Relaxed point defects in Hf3TiO8 (I-42m)

Each is one defect in a periodic cell, named by the atoms that it adds and removes. Nearby atoms may have rearranged, and its site needn't be the most stable one. Unless it was free, the lattice is the bulk crystal's, which may come from another functional.

Fe in place of one Hf atom (FeHf14O40Ti5, atomic moments summing to 3.9 μB), loosely relaxed in r2SCAN:
60
Lattice="7.5182 2.5061 -5.2039 -2.5061 7.5182 -5.2039 7.5182 2.5061 5.2039" pbc="T T T"
O 4.019 9.107 -8.86
Hf 4.986 7.549 -7.831
Hf 7.636 9.998 -7.704
O 1.308 8.533 -6.76
O 6.475 8.575 -6.838
O 3.837 8.851 -6.293
O 6.08 6.239 -6.241
O 8.905 8.89 -6.16
Ti 5.103 4.955 -5.321
Hf 2.512 7.462 -5.251
Ti 10.059 10.139 -5.317
Hf 7.514 7.52 -5.191
Ti 4.916 9.991 -5.22
Fe 7.694 2.663 -4.676
O 3.997 6.228 -4.42
O 11.231 9.035 -4.414
O 6.42 3.991 -4.326
O 8.907 6.096 -4.238
O -1.084 6.298 -4.237
O 6.123 8.934 -4.22
O 8.988 11.202 -4.202
O 3.587 8.71 -3.774
O 3.647 3.61 -3.589
O 6.471 6.482 -3.603
O 8.552 8.524 -3.561
O 1.589 6.517 -3.516
O 8.641 3.588 -3.275
Hf 4.897 7.53 -2.733
Hf 4.898 2.398 -2.553
Hf 2.463 4.925 -2.595
Hf 9.98 7.44 -2.578
Hf 7.428 5.053 -2.548
Hf 7.43 9.872 -2.545
O 4.026 5.952 -1.774
O 10.986 9.029 -1.798
O 6.035 3.847 -1.675
O 1.042 3.874 -1.579
O 11.094 3.996 -1.553
O 8.972 5.991 -1.619
O 6.243 8.569 -1.636
O 3.597 8.589 -1.261
O 3.601 3.556 -0.962
O 6.486 6.147 -0.939
O 11.284 6.468 -0.935
O 8.686 8.566 -0.912
O 1.233 1.087 -0.701
O 8.684 3.593 -0.721
Hf 4.966 4.999 -0.051
Ti 7.386 7.513 -0.075
Ti 2.451 2.41 0.007
Hf 9.997 5.032 0.072
O 6.434 3.73 0.941
O 3.604 1.38 1.015
O 8.657 6.457 0.97
O 6.09 6.209 1.538
O 3.974 4.03 1.622
O 9.044 4.031 1.879
Hf 5.005 2.508 2.586
Hf 7.407 5.055 2.552
O 6.207 3.789 3.521

Fe in place of one Hf atom (FeHf14O40Ti5, charge +2, atomic moments summing to 1.9 μB), loosely relaxed in r2SCAN:
60
Lattice="7.5182 2.5061 -5.2039 -2.5061 7.5182 -5.2039 7.5182 2.5061 5.2039" pbc="T T T"
O 4 8.973 -8.816
Hf 4.971 7.57 -7.764
Hf 7.517 9.998 -7.738
O 6.558 8.419 -6.894
O 3.587 6.475 -6.784
O 1.428 8.559 -6.784
O 3.894 8.991 -6.217
O 8.884 8.952 -6.233
O 6.257 6.03 -6.054
Ti 4.893 4.971 -5.34
Hf 7.635 7.47 -5.275
Hf 2.51 7.521 -5.21
Ti 10.02 10.023 -5.209
Ti 5.052 9.906 -5.074
O 5.821 3.695 -4.382
O 9.219 6.33 -4.375
O 3.978 6.134 -4.203
O -1.046 6.51 -4.229
O 6.061 8.521 -4.23
O 11.094 8.882 -4.191
O 8.96 11.17 -4.187
O 1.464 6.442 -3.639
O 3.552 8.599 -3.635
O 8.536 8.578 -3.618
O 3.419 3.472 -3.527
O 8.328 3.797 -3.459
O 6.709 6.226 -3.459
Hf 4.99 2.508 -2.676
Hf 2.556 5.053 -2.661
Hf 10.048 7.519 -2.678
Fe 7.519 5.012 -2.62
Hf 7.56 9.972 -2.557
Hf 5.013 7.541 -2.532
O 6.323 4.21 -1.752
O 1.176 3.946 -1.692
O 8.712 5.814 -1.749
O 5.978 9.117 -1.689
O 11.081 3.997 -1.601
O 3.959 6.019 -1.604
O 4.013 3.548 -0.98
O 11.026 6.47 -0.984
O 8.643 8.547 -1.017
O 3.653 8.578 -1.025
O 1.266 1.479 -0.85
O 8.851 3.297 -0.822
O 6.188 6.721 -0.823
Ti 2.621 2.549 -0.136
Hf 14.922 5.056 -0.072
Hf 9.979 4.893 0.065
Hf 5.06 5.13 0.063
Ti 7.477 7.634 0.124
O 6.496 3.747 0.846
O 8.547 6.283 0.846
O 3.542 1.385 1
O 8.964 3.847 1.69
O 4.103 4.049 1.678
O 6.076 6.179 1.69
Hf 4.958 2.465 2.543
Hf 7.517 5.011 2.602
O 6.349 3.564 3.508

Fe in place of one Hf atom (FeHf14O40Ti5, charge +4, atomic moments summing to 3.8 μB), loosely relaxed in r2SCAN:
60
Lattice="7.5182 2.5061 -5.2039 -2.5061 7.5182 -5.2039 7.5182 2.5061 5.2039" pbc="T T T"
O 3.951 9.081 -8.998
Hf 4.878 7.608 -7.928
Hf 7.644 9.785 -7.805
O 6.534 8.283 -6.939
O 1.408 8.686 -6.826
O 3.911 8.955 -6.383
O 8.898 8.817 -6.306
O 6.294 5.748 -6.224
Hf 2.474 7.538 -5.353
Ti 9.945 10.044 -5.342
Ti 5.042 4.917 -5.168
Hf 7.458 7.404 -5.208
Fe 7.742 2.783 -4.535
O 4.003 6.316 -4.46
O 6.125 8.941 -4.378
O 11.135 8.993 -4.375
O -1.104 6.345 -4.297
O 6.379 3.936 -4.186
O 8.866 11.096 -4.223
O 8.818 6.022 -4.033
O 3.524 8.722 -3.911
O 3.718 3.699 -3.741
O 1.544 6.362 -3.725
O 8.57 8.523 -3.72
O 6.44 6.506 -3.562
O 8.43 3.38 -3.001
Hf 4.808 7.495 -2.876
Hf 9.994 7.52 -2.719
Hf 7.653 10.034 -2.712
Hf 5.052 2.595 -2.571
Hf 2.506 4.893 -2.546
Hf 7.544 5.191 -2.373
O 5.775 9.189 -1.856
O 4.03 6.014 -1.77
O 10.981 8.998 -1.761
O 10.825 3.899 -1.583
O 6.04 4.03 -1.538
O 1.196 3.78 -1.426
O 9.099 6.235 -1.431
O 3.325 8.488 -1.442
O 11.812 6.253 -1.16
O 3.667 3.677 -1.07
O 8.432 8.782 -1.087
O 6.488 6.49 -0.958
O 8.373 3.906 -0.584
O 1.272 1.281 -0.346
Hf 5.003 5.136 -0.061
Ti 7.583 7.581 0.048
Ti 7.324 2.533 0.115
Ti 2.552 2.688 0.07
Hf 10 4.962 0.084
O 3.534 1.345 1.047
O 8.606 6.388 1.148
O 6.36 3.692 1.358
O 3.794 3.905 1.402
O 6.026 6.219 1.526
O 9.08 4.084 1.914
Hf 4.758 2.358 2.47
Hf 7.47 5.179 2.489
O 7.311 2.48 3.956

Fe in place of one Hf atom (FeHf14O40Ti5, charge -4, atomic moments summing to 2 μB), loosely relaxed in r2SCAN:
60
Lattice="7.5182 2.5061 -5.2039 -2.5061 7.5182 -5.2039 7.5182 2.5061 5.2039" pbc="T T T"
O 3.95 8.925 -8.673
Hf 7.379 10.107 -7.901
Hf 4.987 7.489 -7.72
O 6.533 8.556 -6.901
O 1.493 8.662 -6.815
O 6.143 6.21 -6.212
O 3.978 8.747 -6.075
O 8.994 8.789 -6.078
Ti 4.993 5.009 -5.253
Hf 7.488 2.56 -5.201
Hf 2.508 7.517 -5.15
Hf 7.55 7.464 -5.202
Ti 5.056 9.997 -5.172
Ti 10.021 10.024 -5.159
O 5.936 3.642 -4.343
O -1.16 6.251 -4.266
O 9.104 6.39 -4.343
O 6.171 8.785 -4.268
O 3.863 6.193 -4.215
O 11.17 8.881 -4.24
O 8.88 11.172 -4.236
O 8.508 3.664 -3.66
O 6.534 6.366 -3.658
O 3.438 3.58 -3.578
O 1.402 6.422 -3.517
O 3.613 8.615 -3.515
O 8.582 8.624 -3.476
Hf 4.996 2.611 -2.685
Hf 5.153 7.435 -2.695
Hf 10.036 7.418 -2.683
Hf 2.521 5.071 -2.523
Hf 7.548 10.058 -2.513
Fe 7.517 5.011 -2.442
O 1.06 3.911 -1.683
O 6.007 8.98 -1.694
O 6.063 3.932 -1.64
O 11.076 3.865 -1.641
O 8.98 6.085 -1.645
O 3.961 6.158 -1.642
O 11.051 8.877 -1.612
O 1.386 1.295 -1.004
O 8.749 3.528 -0.969
O 3.662 3.755 -1.002
O 11.381 6.265 -0.998
O 6.288 6.485 -0.972
O 3.54 8.748 -0.872
O 8.566 8.786 -0.877
Ti 2.523 2.509 -0.046
Hf 5.053 5.023 -0.049
Hf 9.982 5 -0.049
Ti 7.472 7.543 0.026
O 6.481 3.755 0.899
O 8.551 6.262 0.894
O 3.659 1.322 0.989
O 4.078 3.941 1.629
O 8.966 3.889 1.612
O 6.068 6.133 1.609
Hf 7.517 5.014 2.508
Hf 4.997 2.448 2.681
O 6.465 3.602 3.521

Fe in place of one Hf atom (FeHf14O40Ti5, charge -3, atomic moments summing to 3 μB), loosely relaxed in r2SCAN:
60
Lattice="7.5182 2.5061 -5.2039 -2.5061 7.5182 -5.2039 7.5182 2.5061 5.2039" pbc="T T T"
O 3.815 8.817 -8.842
Hf 5.024 7.616 -7.752
Hf 7.524 10.07 -7.798
O 1.448 8.47 -6.914
O 6.45 8.662 -6.752
O 3.836 8.836 -6.227
O 6.172 6.218 -6.086
O 8.913 8.955 -6.111
Fe 7.506 2.513 -5.206
Ti 5.097 4.951 -5.22
Hf 2.563 7.471 -5.246
Hf 7.562 7.572 -5.157
Ti 5.012 10.022 -5.19
Ti 10.083 10.112 -5.181
O 3.93 6.093 -4.282
O 8.966 6.225 -4.329
O 11.071 8.785 -4.323
O 8.796 11.16 -4.314
O 6.217 8.853 -4.171
O 6.076 3.856 -4.107
O -1.073 6.149 -4.088
O 8.707 3.701 -3.64
O 3.663 8.564 -3.64
O 3.461 3.477 -3.492
O 6.549 6.438 -3.498
O 11.47 6.435 -3.494
O 1.536 6.538 -3.495
O 8.566 8.581 -3.491
Hf 7.42 10.047 -2.656
Hf 4.997 2.453 -2.598
Hf 7.507 4.907 -2.557
Hf 2.509 5.018 -2.608
Hf 5.078 7.497 -2.591
Hf 10.026 7.516 -2.586
O 0.993 4.042 -1.7
O 11.084 4.05 -1.709
O 4.016 5.986 -1.693
O 8.938 6.057 -1.696
O 11.111 8.97 -1.689
O 6.072 3.868 -1.56
O 6.211 8.836 -1.567
O 1.404 1.432 -1.103
O 3.628 8.615 -1.094
O 8.693 3.685 -1.032
O 3.609 3.561 -0.91
O 6.345 6.322 -0.878
O 11.294 6.461 -0.867
O 8.764 8.554 -0.86
Ti 2.452 2.417 0.019
Hf 9.966 5.05 -0.047
Ti 7.427 7.581 -0.011
Hf 4.964 4.958 0.053
O 3.717 1.359 0.883
O 8.572 6.404 0.915
O 6.295 3.655 1.023
O 8.847 3.941 1.552
O 5.969 6.078 1.708
Hf 5.118 2.483 2.558
Hf 7.463 5.044 2.6
O 6.333 3.701 3.629

Fe in place of one Hf atom (FeHf14O40Ti5, charge +1, atomic moments summing to 2.9 μB), loosely relaxed in r2SCAN:
60
Lattice="7.5182 2.5061 -5.2039 -2.5061 7.5182 -5.2039 7.5182 2.5061 5.2039" pbc="T T T"
O 4.038 9.123 -8.847
Hf 4.975 7.539 -7.82
Hf 7.71 9.936 -7.687
O 6.481 8.557 -6.844
O 1.269 8.558 -6.728
O 6.079 6.237 -6.26
O 3.82 8.849 -6.298
O 8.903 8.884 -6.176
Ti 5.105 4.955 -5.333
Hf 2.503 7.456 -5.254
Ti 10.065 10.139 -5.331
Hf 7.497 7.507 -5.212
Fe 7.733 2.711 -4.565
O 4.002 6.232 -4.444
O 11.229 9.042 -4.409
O 6.449 3.999 -4.323
O 8.855 6.005 -4.211
O -1.062 6.343 -4.231
O 6.107 8.951 -4.236
O 9.002 11.172 -4.177
O 3.54 8.729 -3.78
O 3.682 3.614 -3.624
O 6.44 6.51 -3.622
O 8.557 8.482 -3.59
O 1.612 6.48 -3.536
O 8.492 3.441 -3.146
Hf 4.885 7.577 -2.739
Hf 2.493 4.902 -2.6
Hf 9.988 7.43 -2.587
Hf 7.462 9.85 -2.586
Hf 4.897 2.395 -2.543
Hf 7.384 5.129 -2.543
O 4.023 5.984 -1.781
O 10.977 9.018 -1.799
O 6.037 3.859 -1.677
O 1.069 3.849 -1.568
O 8.986 5.97 -1.628
O 6.255 8.597 -1.647
O 11.106 3.969 -1.533
O 3.609 8.616 -1.251
O 3.622 3.589 -0.999
O 6.491 6.175 -0.953
O 11.313 6.441 -0.973
O 8.69 8.561 -0.935
O 8.69 3.592 -0.753
O 1.208 1.09 -0.548
Hf 4.976 5.027 -0.066
Ti 7.39 7.536 -0.08
Ti 2.506 2.462 0.01
Ti 7.401 2.482 -0.031
Hf 10.01 5.025 0.071
O 6.448 3.763 0.921
O 8.659 6.447 0.959
O 3.506 1.333 1.064
O 6.098 6.247 1.513
O 3.938 3.984 1.562
O 9.058 4.029 1.887
Hf 7.413 5.072 2.518
Hf 5.003 2.531 2.623
O 6.228 3.81 3.503

Fe in place of one Hf atom (FeHf14O40Ti5, charge +3, atomic moments summing to 2.9 μB), loosely relaxed in r2SCAN:
60
Lattice="7.5182 2.5061 -5.2039 -2.5061 7.5182 -5.2039 7.5182 2.5061 5.2039" pbc="T T T"
Fe 5.28 10.067 -9.915
O 4.148 9.147 -8.705
Hf 5.014 7.5 -7.785
Hf 7.684 9.874 -7.787
O 6.48 8.576 -6.756
O 1.4 8.675 -6.749
O 6.087 6.206 -6.298
O 8.903 8.739 -6.294
O 3.89 8.96 -6.139
Ti 5.169 4.819 -5.386
Hf 7.571 7.37 -5.282
Hf 2.554 7.538 -5.203
Ti 9.904 9.862 -5.19
Ti 5.056 9.988 -5.07
O 6.476 3.885 -4.39
O 4.098 6.217 -4.408
O 11.315 9.131 -4.354
O 8.979 5.988 -4.207
O -0.98 6.266 -4.248
O 8.902 11.077 -4.144
O 6.172 8.913 -3.911
O 8.745 8.572 -3.783
O 3.749 3.584 -3.651
O 1.592 6.401 -3.656
O 6.578 6.406 -3.703
O 3.557 8.595 -3.576
O 8.647 3.469 -3.37
Hf 4.983 7.308 -2.857
Hf 7.699 10.034 -2.716
Hf 2.518 4.848 -2.609
Hf 7.581 5.018 -2.611
Hf 10.014 7.45 -2.587
Hf 5.059 2.535 -2.509
O 6.012 4.126 -1.724
O 3.886 6.081 -1.696
O 10.923 9.069 -1.746
O 1.108 3.724 -1.561
O 11.061 3.89 -1.578
O 8.878 6.129 -1.534
O 6.304 6.639 -1.124
O 8.383 8.714 -1.123
O 3.643 3.639 -0.992
O 11.282 6.393 -1.014
O 3.318 8.854 -0.949
O 4.736 8.973 -0.935
O 1.341 0.933 -0.759
O 8.587 3.676 -0.793
Ti 2.508 2.385 -0.104
Hf 5.004 5.097 -0.078
Hf 10.029 4.981 0.039
Ti 7.56 7.442 -0.042
O 6.41 3.696 0.923
O 3.638 1.413 0.997
O 8.734 6.389 0.999
O 6.169 6.226 1.461
O 3.998 4.13 1.583
O 9.028 4 1.791
Hf 4.922 2.541 2.547
Hf 7.399 5.002 2.502
O 6.158 3.823 3.489

Fe in place of one Hf atom (FeHf14O40Ti5, charge -2, atomic moments summing to 3.9 μB), loosely relaxed in r2SCAN:
60
Lattice="7.5182 2.5061 -5.2039 -2.5061 7.5182 -5.2039 7.5182 2.5061 5.2039" pbc="T T T"
O 3.983 8.977 -8.726
Hf 4.975 7.489 -7.788
Hf 7.416 10.067 -7.835
O 6.515 8.493 -6.898
O 1.503 8.594 -6.848
O 6.127 6.122 -6.176
O 3.939 8.836 -6.135
O 8.938 8.837 -6.131
Hf 7.511 2.542 -5.192
Ti 4.997 5.003 -5.215
Hf 2.512 7.519 -5.195
Hf 7.526 7.48 -5.188
Ti 5.033 10.01 -5.195
Ti 10.021 10.023 -5.207
O 5.968 3.729 -4.32
O 3.854 6.116 -4.255
O -1.122 6.203 -4.268
O 9.074 6.303 -4.317
O 6.133 8.832 -4.271
O 11.175 8.92 -4.259
O 8.876 11.136 -4.258
O 8.559 3.614 -3.629
O 6.493 6.42 -3.615
O 1.436 6.491 -3.553
O 3.579 8.546 -3.55
O 3.471 3.534 -3.536
O 8.551 8.575 -3.524
Hf 5.036 2.604 -2.618
Hf 2.474 5.047 -2.586
Fe 7.519 5.008 -2.567
Hf 9.995 7.425 -2.616
Hf 5.116 7.474 -2.628
Hf 7.555 10.058 -2.584
O 1.039 3.938 -1.651
O 11.083 3.952 -1.669
O 3.957 6.066 -1.668
O 6.024 9.042 -1.69
O 6.068 3.986 -1.617
O 8.97 6.035 -1.618
O 11.04 8.939 -1.639
O 1.402 1.388 -0.981
O 3.662 3.64 -0.95
O 11.376 6.373 -0.952
O 8.786 3.465 -0.922
O 6.249 6.554 -0.914
O 3.6 8.694 -0.925
O 8.605 8.696 -0.933
Ti 2.512 2.514 -0.006
Hf 5.039 5.019 -0.03
Hf 9.995 5.001 -0.033
Ti 7.496 7.534 0.006
O 3.673 1.406 0.942
O 6.429 3.652 0.947
O 8.605 6.37 0.944
O 8.967 3.945 1.62
O 6.066 6.076 1.628
O 4.047 3.991 1.672
Hf 5.041 2.473 2.613
Hf 7.517 5.01 2.566
O 6.483 3.571 3.551
